Relaxed structures from a DFT study of CH3CH(CH)NC(CH3)NCH(CH3)CH3 adsorbed on Al/Co-terminated CoAl(110)

They can include metastable forms and reference structures, such as a clean host or a free molecule. Learned potentials proposed many of the starting structures, and made any amorphous part.

A slab (Al56C8Co56H15N2), relaxed in rev-vdW-DF2 with the first 56 atoms held:
137
Lattice="13.9062 0 0 -4.6354 11.472 0 0 0 25" pbc="T T F"
Al 0 0 6
Al 6.953 0 6
Co 4.635 0.819 6
Co 11.589 0.819 6
Al 2.318 1.639 6
Al 9.271 1.639 6
Co 0 2.458 6
Co 6.953 2.458 6
Al 4.635 3.278 6
Al 11.589 3.278 6
Co 2.318 4.097 6
Co 9.271 4.097 6
Al 0 4.917 6
Al 6.953 4.917 6
Co -2.318 5.736 6
Co 4.635 5.736 6
Al 2.318 6.555 6
Al 9.271 6.555 6
Co 0 7.375 6
Co 6.953 7.375 6
Al -2.318 8.194 6
Al 4.635 8.194 6
Co 2.318 9.014 6
Co 9.271 9.014 6
Al 0 9.833 6
Al 6.953 9.833 6
Co -2.318 10.653 6
Co 4.635 10.653 6
Al 3.477 0 8.007
Al 10.43 0 8.007
Co 1.159 0.819 8.007
Co 8.112 0.819 8.007
Al 5.794 1.639 8.007
Al 12.747 1.639 8.007
Co 3.477 2.458 8.007
Co 10.43 2.458 8.007
Al 1.159 3.278 8.007
Al 8.112 3.278 8.007
Co -1.159 4.097 8.007
Co 5.794 4.097 8.007
Al 3.477 4.917 8.007
Al 10.43 4.917 8.007
Co 1.159 5.736 8.007
Co 8.112 5.736 8.007
Al -1.159 6.555 8.007
Al 5.794 6.555 8.007
Co 3.477 7.375 8.007
Co 10.43 7.375 8.007
Al 1.159 8.194 8.007
Al 8.112 8.194 8.007
Co -1.159 9.014 8.007
Co 5.794 9.014 8.007
Al -3.477 9.833 8.007
Al 3.477 9.833 8.007
Co 1.159 10.653 8.007
Co 8.112 10.653 8.007
Al 0.013 0.004 10.009
Co 4.626 0.826 10.006
Co 11.603 0.824 9.98
Al 9.277 1.642 9.995
Co 0.006 2.456 9.991
Co 6.955 2.474 9.988
Al 4.639 3.267 10.007
Al 11.592 3.281 10.016
Co 2.299 4.08 9.963
Co 9.275 4.099 9.996
Al -0.02 4.911 9.991
Al 6.962 4.918 10.019
Co 4.638 5.734 10.01
Co 11.583 5.741 9.993
Al 2.294 6.553 10
Al 9.268 6.56 10.008
Co -0.009 7.376 9.988
Co 6.944 7.386 10.015
Al -2.319 8.199 10.02
Al 4.637 8.179 10.042
Co 9.271 9.019 9.997
Al 0.004 9.831 10.007
Al 6.957 9.836 10.024
Co 4.631 10.634 10.018
Co -2.312 10.658 10.001
Al 2.322 11.47 10.015
Al 2.331 1.644 10.051
Co 2.35 8.996 10.052
Co 8.159 0.832 11.915
Co 10.425 2.464 11.933
Co -1.151 4.114 11.937
Al 3.352 4.91 11.929
Co 1.069 5.704 11.905
Co 8.146 5.736 11.938
Co 10.412 7.37 11.936
Co -1.143 9.028 11.941
Co 1.149 10.62 11.936
Co 8.145 10.68 11.933
Al 10.465 0.025 12.04
Co 1.159 0.815 11.955
Co 3.556 2.516 12.04
Co 5.787 4.028 11.991
Co 3.474 7.308 12.011
Co 5.776 8.96 11.991
Al 3.48 0.017 12.149
Al 5.86 1.569 12.068
Al 12.747 1.665 12.125
Al 1.149 3.256 12.135
Al 8.114 3.278 12.133
Al 10.445 4.91 12.138
Al -1.191 6.577 12.139
Al 1.154 8.171 12.097
Al 8.109 8.208 12.123
Al -3.459 9.822 12.133
Al 5.867 6.49 12.18
Al 3.466 9.9 12.25
C 4.559 4.148 13.446
N 4.515 6.652 13.599
N 4.612 9.096 13.654
C 3.881 7.865 13.905
H 4.527 3.268 14.111
C 4.25 5.378 14.342
H 5.88 10.576 14.328
H 3.193 5.35 14.669
C 5.226 9.832 14.821
H 2.125 7.044 14.87
H 2.242 8.814 14.927
C 2.824 7.884 14.986
H 6.834 8.38 15.023
H 3.542 11.2 15.034
H 6.208 5.394 15.278
C 5.152 5.336 15.581
C 6.135 8.942 15.661
C 4.237 10.633 15.673
H 3.269 7.825 15.995
H 4.992 4.393 16.123
H 4.927 6.167 16.264
H 5.559 8.226 16.264
H 4.801 11.358 16.28
H 6.723 9.561 16.354
H 3.655 10.007 16.362

A slab (Al56C8Co56H15N2), relaxed in rev-vdW-DF2 with the first 56 atoms held:
137
Lattice="13.9062 0 0 -4.6354 11.472 0 0 0 25" pbc="T T F"
Al 0 0 6
Al 6.953 0 6
Co 4.635 0.819 6
Co 11.589 0.819 6
Al 2.318 1.639 6
Al 9.271 1.639 6
Co 0 2.458 6
Co 6.953 2.458 6
Al 4.635 3.278 6
Al 11.589 3.278 6
Co 2.318 4.097 6
Co 9.271 4.097 6
Al 0 4.917 6
Al 6.953 4.917 6
Co -2.318 5.736 6
Co 4.635 5.736 6
Al 2.318 6.555 6
Al 9.271 6.555 6
Co 0 7.375 6
Co 6.953 7.375 6
Al -2.318 8.194 6
Al 4.635 8.194 6
Co 2.318 9.014 6
Co 9.271 9.014 6
Al 0 9.833 6
Al 6.953 9.833 6
Co -2.318 10.653 6
Co 4.635 10.653 6
Al 3.477 0 8.007
Al 10.43 0 8.007
Co 1.159 0.819 8.007
Co 8.112 0.819 8.007
Al 5.794 1.639 8.007
Al 12.747 1.639 8.007
Co 3.477 2.458 8.007
Co 10.43 2.458 8.007
Al 1.159 3.278 8.007
Al 8.112 3.278 8.007
Co -1.159 4.097 8.007
Co 5.794 4.097 8.007
Al 3.477 4.917 8.007
Al 10.43 4.917 8.007
Co 1.159 5.736 8.007
Co 8.112 5.736 8.007
Al -1.159 6.555 8.007
Al 5.794 6.555 8.007
Co 3.477 7.375 8.007
Co 10.43 7.375 8.007
Al 1.159 8.194 8.007
Al 8.112 8.194 8.007
Co -1.159 9.014 8.007
Co 5.794 9.014 8.007
Al -3.477 9.833 8.007
Al 3.477 9.833 8.007
Co 1.159 10.653 8.007
Co 8.112 10.653 8.007
Al 13.9 0.002 10.009
Co 4.637 0.815 9.997
Al 2.32 1.634 10.02
Co 6.965 2.446 10.019
Co 0.01 2.457 9.988
Al 4.638 3.274 10.008
Al 11.614 3.279 9.996
Co 2.324 4.092 9.993
Co 9.269 4.097 10.009
Al 0.021 4.923 9.99
Al 6.945 4.917 10.018
Co 4.631 5.734 9.994
Co -2.298 5.753 9.962
Al 2.313 6.551 10.012
Al 9.268 6.567 10.005
Co -0.007 7.378 9.99
Co 6.951 7.361 9.986
Al 4.63 8.192 9.994
Co 2.302 9.009 9.979
Co 9.28 9.008 10.006
Al -0.014 9.829 10.011
Al 6.95 9.839 10.014
Co -2.324 10.648 10.001
Co 4.641 10.672 10.021
Al 2.316 11.47 10.026
Co 11.554 0.837 10.052
Al 9.264 1.646 10.051
Al -2.332 8.189 10.051
Co 1.143 0.808 11.942
Co 3.492 2.464 11.936
Co -1.069 4.13 11.901
Co 5.762 4.1 11.937
Al 10.553 4.923 11.924
Co 1.153 5.721 11.937
Co 3.474 7.37 11.923
Co 5.752 9.014 11.911
Co 1.125 10.632 11.935
Co 8.112 10.686 11.94
Co 8.131 0.848 12.025
Co 10.432 2.522 12
Co 8.118 5.814 11.989
Co 10.348 7.315 12.044
Co -1.164 9.018 11.956
Al 3.441 9.814 12.031
Al 3.458 0.011 12.132
Al 5.796 1.631 12.117
Al 12.752 1.66 12.091
Al 1.19 3.259 12.139
Al 3.462 4.924 12.137
Al -1.149 6.576 12.136
Al 5.789 6.561 12.126
Al 1.153 8.17 12.119
Al 8.045 8.267 12.067
Al -3.486 9.819 12.148
Al 8.039 3.344 12.175
Al 5.799 11.415 12.303
C 9.36 5.715 13.438
N 9.405 3.212 13.581
N 9.292 0.765 13.724
C 10.045 2.004 13.89
H 9.391 6.594 14.105
C 9.666 4.483 14.33
H 3.172 9.806 14.495
H 6.622 0.504 14.746
H 10.72 4.506 14.665
H 4.943 9.697 14.745
H 11.876 2.779 14.752
C 8.753 0.235 15.029
H 11.629 1.035 14.984
C 11.119 2.01 14.962
C 4.021 10.191 15.088
H 7.699 4.517 15.245
H 7.451 1.972 15.32
C 7.42 0.878 15.408
C 8.753 4.51 15.563
H 9.495 0.521 15.793
H 10.712 2.205 15.97
H 8.95 5.419 16.148
H 3.83 9.883 16.128
H 8.929 3.637 16.209
H 7.155 0.621 16.446

A slab (Al56C8Co56H15N2), relaxed in rev-vdW-DF2 with the first 56 atoms held:
137
Lattice="13.9062 0 0 -4.6354 11.472 0 0 0 25" pbc="T T F"
Al 0 0 6
Al 6.953 0 6
Co 4.635 0.819 6
Co 11.589 0.819 6
Al 2.318 1.639 6
Al 9.271 1.639 6
Co 0 2.458 6
Co 6.953 2.458 6
Al 4.635 3.278 6
Al 11.589 3.278 6
Co 2.318 4.097 6
Co 9.271 4.097 6
Al 0 4.917 6
Al 6.953 4.917 6
Co -2.318 5.736 6
Co 4.635 5.736 6
Al 2.318 6.555 6
Al 9.271 6.555 6
Co 0 7.375 6
Co 6.953 7.375 6
Al -2.318 8.194 6
Al 4.635 8.194 6
Co 2.318 9.014 6
Co 9.271 9.014 6
Al 0 9.833 6
Al 6.953 9.833 6
Co -2.318 10.653 6
Co 4.635 10.653 6
Al 3.477 0 8.007
Al 10.43 0 8.007
Co 1.159 0.819 8.007
Co 8.112 0.819 8.007
Al 5.794 1.639 8.007
Al 12.747 1.639 8.007
Co 3.477 2.458 8.007
Co 10.43 2.458 8.007
Al 1.159 3.278 8.007
Al 8.112 3.278 8.007
Co -1.159 4.097 8.007
Co 5.794 4.097 8.007
Al 3.477 4.917 8.007
Al 10.43 4.917 8.007
Co 1.159 5.736 8.007
Co 8.112 5.736 8.007
Al -1.159 6.555 8.007
Al 5.794 6.555 8.007
Co 3.477 7.375 8.007
Co 10.43 7.375 8.007
Al 1.159 8.194 8.007
Al 8.112 8.194 8.007
Co -1.159 9.014 8.007
Co 5.794 9.014 8.007
Al -3.477 9.833 8.007
Al 3.477 9.833 8.007
Co 1.159 10.653 8.007
Co 8.112 10.653 8.007
Al 0.016 0.001 9.995
Al 6.939 0.002 10.013
Co 4.631 0.818 9.995
Co 11.604 0.827 9.971
Al 2.317 1.635 10.016
Al 9.274 1.649 10.003
Co 6.954 2.448 9.988
Co -0.001 2.458 9.99
Al 4.633 3.274 10.001
Al 11.582 3.27 10.049
Co 2.308 4.094 9.982
Co 9.281 4.092 10.008
Al -0.011 4.909 10.008
Al 6.952 4.92 10.01
Co 11.587 5.728 9.998
Co 4.62 5.758 9.996
Al 2.313 6.555 10.042
Al 9.273 6.558 10.01
Co 0.002 7.368 9.992
Co 6.944 7.399 10.012
Al -2.316 8.188 10.02
Co 2.332 9.005 10.018
Co 9.276 9.011 9.993
Al -0.001 9.829 10.006
Al 6.964 9.825 10.024
Co -2.312 10.646 9.993
Co 4.625 10.655 10.011
Al 4.632 8.206 10.06
Co 1.159 0.798 11.935
Co 3.487 2.449 11.935
Co 5.766 4.089 11.922
Co 1.117 5.697 11.935
Co 8.138 5.755 11.939
Co 10.422 7.359 11.94
Co -1.144 9.014 11.94
Co 1.131 10.639 11.93
Co 8.2 10.671 11.921
Co 8.13 0.885 11.971
Co 10.369 2.402 12.025
Co -1.147 4.096 11.956
Al 3.46 4.885 12.047
Co 5.797 9.004 12.033
Al 5.929 11.445 11.951
Al 3.469 0 12.139
Al 5.801 1.634 12.125
Al 12.767 1.655 12.129
Al 1.167 3.245 12.131
Al 8.058 3.337 12.077
Al 10.441 4.894 12.148
Al 5.837 6.51 12.067
Al -1.174 6.559 12.136
Co 3.51 7.351 12.08
Al 1.147 8.179 12.093
Al 8.123 8.215 12.141
Al -3.441 9.809 12.142
Al 3.423 9.893 12.128
C 9.326 0.715 13.438
N 4.657 9.681 13.659
N 3.724 7.576 14.012
H 9.436 1.615 14.072
H 2.513 5.953 14.268
C 4.847 10.983 14.395
C 4.512 8.54 14.453
H 4.912 5.239 14.841
C 3.158 6.547 14.94
H 5.856 11.008 14.851
H 2.776 11.067 15.027
H 1.475 7.83 15.438
C 3.774 11.136 15.488
C 4.15 5.563 15.568
H 6.028 7.576 15.591
C 5.333 8.42 15.713
H 3.598 4.663 15.878
H 5.932 9.318 15.889
H 8.503 0.652 15.96
C 2.208 7.19 15.953
H 3.86 10.376 16.276
H 4.656 5.965 16.455
H 1.657 6.4 16.485
H 4.726 8.222 16.604
H 2.73 7.8 16.705

A slab (Al56C8Co56H15N2), relaxed in rev-vdW-DF2 with the first 56 atoms held:
137
Lattice="13.9062 0 0 -4.6354 11.472 0 0 0 25" pbc="T T F"
Al 0 0 6
Al 6.953 0 6
Co 4.635 0.819 6
Co 11.589 0.819 6
Al 2.318 1.639 6
Al 9.271 1.639 6
Co 0 2.458 6
Co 6.953 2.458 6
Al 4.635 3.278 6
Al 11.589 3.278 6
Co 2.318 4.097 6
Co 9.271 4.097 6
Al 0 4.917 6
Al 6.953 4.917 6
Co -2.318 5.736 6
Co 4.635 5.736 6
Al 2.318 6.555 6
Al 9.271 6.555 6
Co 0 7.375 6
Co 6.953 7.375 6
Al -2.318 8.194 6
Al 4.635 8.194 6
Co 2.318 9.014 6
Co 9.271 9.014 6
Al 0 9.833 6
Al 6.953 9.833 6
Co -2.318 10.653 6
Co 4.635 10.653 6
Al 3.477 0 8.007
Al 10.43 0 8.007
Co 1.159 0.819 8.007
Co 8.112 0.819 8.007
Al 5.794 1.639 8.007
Al 12.747 1.639 8.007
Co 3.477 2.458 8.007
Co 10.43 2.458 8.007
Al 1.159 3.278 8.007
Al 8.112 3.278 8.007
Co -1.159 4.097 8.007
Co 5.794 4.097 8.007
Al 3.477 4.917 8.007
Al 10.43 4.917 8.007
Co 1.159 5.736 8.007
Co 8.112 5.736 8.007
Al -1.159 6.555 8.007
Al 5.794 6.555 8.007
Co 3.477 7.375 8.007
Co 10.43 7.375 8.007
Al 1.159 8.194 8.007
Al 8.112 8.194 8.007
Co -1.159 9.014 8.007
Co 5.794 9.014 8.007
Al -3.477 9.833 8.007
Al 3.477 9.833 8.007
Co 1.159 10.653 8.007
Co 8.112 10.653 8.007
Al 0.002 0.003 10.011
Al 6.951 0.002 10.044
Co 4.64 0.811 9.995
Co 11.578 0.845 10.012
Al 2.319 1.633 10.018
Co 6.969 2.45 10.018
Co 0.005 2.455 9.994
Al 4.633 3.275 10.006
Al 11.598 3.269 10.024
Co 2.323 4.091 9.993
Co 9.26 4.098 10.009
Al 0.016 4.917 9.996
Al 6.939 4.921 10.01
Co -2.302 5.742 9.97
Co 4.631 5.734 9.993
Al 2.316 6.551 10.013
Al 9.275 6.566 10
Co -0.003 7.375 9.988
Co 6.954 7.366 9.983
Al -2.325 8.185 10.048
Al 4.633 8.189 9.999
Co 2.306 9.013 9.985
Co 9.283 9.009 10.007
Al -0.009 9.827 10.018
Al 6.954 9.839 10.006
Co -2.319 10.644 9.996
Co 4.62 10.673 9.998
Al 9.262 1.646 10.074
Co 1.151 0.805 11.941
Co 3.488 2.458 11.938
Co -1.072 4.114 11.92
Co 5.766 4.093 11.927
Al 10.565 4.889 11.947
Co 1.161 5.716 11.936
Co 3.481 7.366 11.928
Co 5.774 9.009 11.911
Co 8.136 10.671 11.938
Co 10.435 2.451 12.038
Co 8.13 5.811 11.963
Co 10.368 7.315 12.028
Co -1.159 9.005 11.958
Al 3.469 9.803 12.04
Co 1.132 10.628 11.958
Al 3.457 0.003 12.119
Co 8.132 0.776 12.124
Al 5.781 1.644 12.081
Al 12.759 1.658 12.142
Al 1.194 3.255 12.144
Al 8.053 3.342 12.118
Al 3.469 4.917 12.14
Al -1.139 6.566 12.129
Al 5.799 6.556 12.12
Al 1.162 8.162 12.117
Al 8.059 8.255 12.074
Al -3.471 9.811 12.148
Al 5.839 11.432 12.065
C 9.342 5.664 13.424
N 9.293 3.156 13.637
N 8.388 1.036 14.067
H 9.449 6.562 14.062
H 1.547 10.795 14.182
C 9.212 2.013 14.428
C 9.47 4.457 14.381
H 3.749 9.527 14.509
H 10.463 4.472 14.871
H 7.38 4.583 14.941
H 5.901 0.821 15.121
H 5.183 10.387 15.091
C 1.828 11.348 15.106
C 7.968 0.114 15.164
C 4.101 10.265 15.248
C 8.361 4.615 15.439
H 10.969 2.567 15.52
C 10.09 1.924 15.655
H 10.444 0.895 15.797
H 8.464 5.591 15.934
H 1.512 10.732 15.962
H 8.148 0.657 16.105
H 8.396 3.84 16.216
H 3.94 9.817 16.241
H 9.584 2.233 16.581
